Relaxed surfaces of Tl2TiSi3O9 (P63/m)

Miller indices refer to the conventional cell with roughly a = 6.9 Å, c = 10.0 Å. A slab's termination, or an adsorbate's site, needn't be the most stable one. Unless it was free, the lattice is the bulk crystal's, which may come from another functional.

A (10-11) slab (72 O, 24 Si, 8 Ti and 16 Tl atoms), relaxed in r2SCAN with the first 40 atoms held:
120
Lattice="12.1044 0 0 -3.9017 13.179 0 0 0 24.919" pbc="T T F"
Ti 0.2 3.643 11.059
Ti -1.751 10.232 11.059
Tl 5.765 1.707 11.608
Tl 3.814 8.296 11.608
Si 9.256 2.33 11.718
O 10.848 2.523 11.729
Si 7.305 8.92 11.718
O 8.897 9.112 11.729
O 1.503 2.371 11.771
O 3.9 5.427 11.787
O -0.447 8.961 11.771
O 1.949 12.016 11.787
O 8.499 3.672 12.295
O 6.548 10.261 12.295
Tl 9.867 6.505 12.46
Tl 7.916 13.094 12.46
O 3.076 0.549 12.77
O 8.932 1.127 12.811
O 0.226 4.619 12.753
O 1.125 7.139 12.77
O 6.981 7.717 12.811
O -1.725 11.209 12.753
Si 2.474 2.074 13.013
Si 0.523 8.663 13.013
O 6.132 4.43 13.078
O 4.181 11.02 13.078
O 3.747 3.035 13.169
O 1.796 9.625 13.169
Si 7.572 3.993 13.631
Ti 4.301 4.857 13.614
Si 1.03 5.72 13.597
Si 5.621 10.583 13.631
Ti 2.35 11.446 13.614
Si -0.921 12.31 13.597
O 6.806 0.089 14.06
O 4.855 6.678 14.06
Si 8.079 1.05 14.216
O 2.47 5.283 14.151
Si 6.128 7.64 14.216
O 0.519 11.873 14.151
Tl -0.944 10.674 7.398
O 4.877 4.697 7.53
O 2.946 11.447 7.499
O 4.416 1.933 7.747
O 2.303 8.742 7.666
O 7.473 0.924 7.762
O 5.509 7.38 7.758
O -2.771 12.122 7.771
O 9.971 1.896 7.9
O 8.041 8.236 8.017
Si 4.672 6.149 8.136
O -1.787 6.617 8.084
Si 2.689 12.885 8.112
Si 3.057 9.938 8.319
Si 4.954 3.238 8.405
Ti 8.27 2.562 8.615
Ti 6.42 9.032 8.591
O 8.955 4.27 8.656
O 4.642 9.771 8.659
O 7.156 10.69 8.669
Si 11.186 1.523 8.811
Si 9.362 7.803 8.821
O 6.536 3.173 8.852
Si 8.326 11.801 8.946
Si 9.909 5.455 9.211
O 11.303 0.008 9.263
Tl 2.642 0.909 9.279
O 0.158 2.525 9.313
O 3.61 6.163 9.323
Tl 0.778 7.571 9.275
O -1.867 9.053 9.33
O 1.694 12.835 9.352
O 4.139 3.649 9.806
O 2.352 10.345 9.795
O 8.961 6.627 9.988
O -1.071 4.892 10.189
O -0.208 11.215 10.228
O 8.628 1.9 10.287
O 6.573 8.486 10.339
O -3.037 11.462 10.347
O 1.682 4.675 10.356
Si 3.252 4.894 10.412
Si 1.356 11.511 10.388
Tl 4.778 11.889 10.695
Tl 6.567 5.472 10.757
O 1.524 1.939 14.351
O 8.43 5.081 14.417
O -0.424 8.554 14.35
O 6.493 11.694 14.38
O 7.567 2.584 14.469
O 5.624 9.182 14.486
O 0.091 6.048 14.916
Tl 9.108 9.696 14.854
O -1.884 12.602 14.901
Tl 10.956 3.163 15.028
O 3.127 11.184 15.422
O 8.77 0.382 15.521
O 5.074 4.693 15.47
O 6.867 7.034 15.504
Si 1.451 0.813 15.608
Si -0.528 7.431 15.614
O -0.144 0.522 15.902
O 9.97 7.182 15.853
Tl 2.967 7.676 15.991
Ti 8.823 5.646 16.198
Ti 6.873 12.207 16.164
Si 5.877 5.835 16.391
Si 3.9 12.331 16.353
O 9.92 4.507 16.741
O 7.842 10.938 16.713
O 2.32 1.394 16.791
O 0.313 8.029 16.807
Tl 0.645 10.552 16.792
Tl 2.582 3.771 16.872
Tl 5.483 1.711 17.046
O 5.247 11.658 17.026
O 7.203 5.205 17.1
O 4.882 6.738 17.238
O 2.863 13.025 17.318
Tl 6.066 9.166 17.832

A (11-23) slab (90 O, 30 Si, 10 Ti and 20 Tl atoms), relaxed in r2SCAN with the first 89 atoms held:
150
Lattice="11.9031 0 0 5.9515 14.337 0 0 0 29.9735" pbc="T T F"
Si 8.207 3.006 11.728
O 11.748 4.998 11.698
Si 12.69 10.202 11.701
Tl 3.968 7.336 11.83
O 14.326 10.081 11.819
Si 7.42 9.864 12.028
O 5.797 0.634 12.126
O 11.399 2.474 12.243
O 16.401 11.6 12.246
Tl 9.919 12.448 12.174
O 4.653 4.338 12.336
O 8.975 9.453 12.426
O 7.25 11.407 12.433
O 7.405 4.145 12.522
Ti 5.952 12.859 12.599
O 10.449 7.235 12.675
O 8.879 1.927 12.772
O 16.556 14.31 12.764
O 13.202 7.042 12.861
O 6.456 8.906 12.955
Tl 13.887 13.269 13.024
O 7.405 14.118 12.951
O 12.058 10.747 13.071
Si 10.435 1.516 13.169
O 3.528 1.299 13.379
Tl 1.984 4.044 13.368
Si 5.164 1.178 13.496
O 6.106 6.382 13.499
Si 9.648 8.374 13.469
Ti 5.952 4.455 13.793
Si 2.255 0.536 14.116
O 5.797 2.528 14.086
Si 6.739 7.732 14.09
Tl 9.919 4.865 14.218
O 8.375 7.611 14.207
Si 13.371 7.394 14.417
O 5.797 12.5 14.514
O 5.447 0.004 14.631
O 10.449 9.129 14.635
Tl 15.871 9.977 14.562
O 10.604 1.868 14.724
O 3.024 6.983 14.814
O 13.202 8.936 14.821
O 1.454 1.675 14.911
Ti 11.903 10.388 14.987
O 4.498 4.764 15.063
O 7.25 4.571 15.249
O 10.604 11.84 15.152
O 8.879 13.793 15.16
O 12.407 6.435 15.343
O 13.357 11.647 15.339
Tl 7.935 10.799 15.412
O 6.106 8.276 15.459
Si 10.435 13.382 15.557
Tl 7.935 1.573 15.756
O 15.431 13.165 15.767
O 12.058 3.911 15.887
Si 3.696 5.903 15.857
Si 17.067 13.044 15.884
Ti 11.903 1.984 16.181
O 11.748 0.057 16.474
Si 12.69 5.261 16.478
Si 14.158 12.402 16.505
Tl 3.968 2.395 16.606
O 2.423 5.14 16.595
Si 7.42 4.923 16.805
Tl 9.919 7.507 16.95
O 11.748 10.029 16.903
O 4.498 6.658 17.023
O 5.447 11.87 17.019
O 10.604 13.734 17.112
O 8.975 4.512 17.202
O 7.25 6.465 17.209
O 13.357 13.541 17.299
Ti 5.952 7.917 17.375
O 10.449 2.293 17.451
O 4.653 9.369 17.541
O 14.831 11.323 17.548
O 1.299 2.1 17.638
O 6.456 3.965 17.731
O 7.405 9.176 17.727
O 12.058 5.805 17.847
Tl 13.887 8.328 17.8
Si 16.386 10.912 17.945
Tl 7.935 13.44 18.144
Si 9.648 3.433 18.245
O 9.48 10.695 18.155
O 6.106 1.44 18.276
Si 11.116 10.574 18.272
Tl 14.489 9.901 7.718
O 6.303 6.554 7.931
Tl 11.187 5.031 7.977
O 13.555 4.746 8.081
O 13.38 11.866 8.22
Tl 6.011 9.511 8.482
Tl 1.749 2.372 8.655
O 3.639 6.405 8.854
Si 5.284 6.255 9.095
Si 2.318 5.55 9.285
O 11.653 3.246 9.648
O 5.421 4.713 9.732
Si 13.118 12.395 9.661
O 12.334 13.864 9.716
Tl 8.079 7.155 9.771
O 15.995 10.402 9.763
O 13.148 6.538 10.044
O 5.667 7.279 10.298
Ti 5.986 1.172 10.401
O 4.573 2.351 10.393
O 2.881 4.425 10.42
O 7.293 9.645 10.476
O 7.426 2.188 10.564
O 12.233 11.376 10.632
O 14.51 12.476 10.615
Si 4.431 3.968 10.757
O 9.468 3.767 11.035
Si 15.398 11.112 11.024
Si 11.105 3.63 11.083
O 12.079 8.796 11.2
Ti 12.02 6.943 11.507
Ti 11.774 13.822 18.443
Tl 9.677 0.201 18.786
O 11.724 11.99 18.774
O 8.388 2.621 18.93
Si 6.731 2.812 18.874
Si 8.346 9.768 18.924
Si 1.427 2.395 19.246
O 10.37 4.226 19.443
O 11.476 9.391 19.351
O 2.965 1.951 19.624
Ti 11.778 5.312 19.57
O 4.662 11.125 19.559
O 6.159 13.31 19.569
O 13.094 3.943 19.715
O 9.088 8.572 19.717
O 7.448 10.769 19.918
O 10.701 14.259 19.949
O 11.246 6.909 20.179
O 12.35 1.427 20.251
O 6.192 3.164 20.327
Si 10.627 8.487 20.482
Ti 6.046 11.758 20.547
Si 3.651 0.856 20.687
Si 6.719 14.264 20.847
O 8.319 14.203 21.046
Tl 4.18 4.071 21.272
O 4.227 1.658 21.93
O 6.058 13.196 21.892
Tl 6.593 1.337 21.957
O 10.656 8.878 21.957
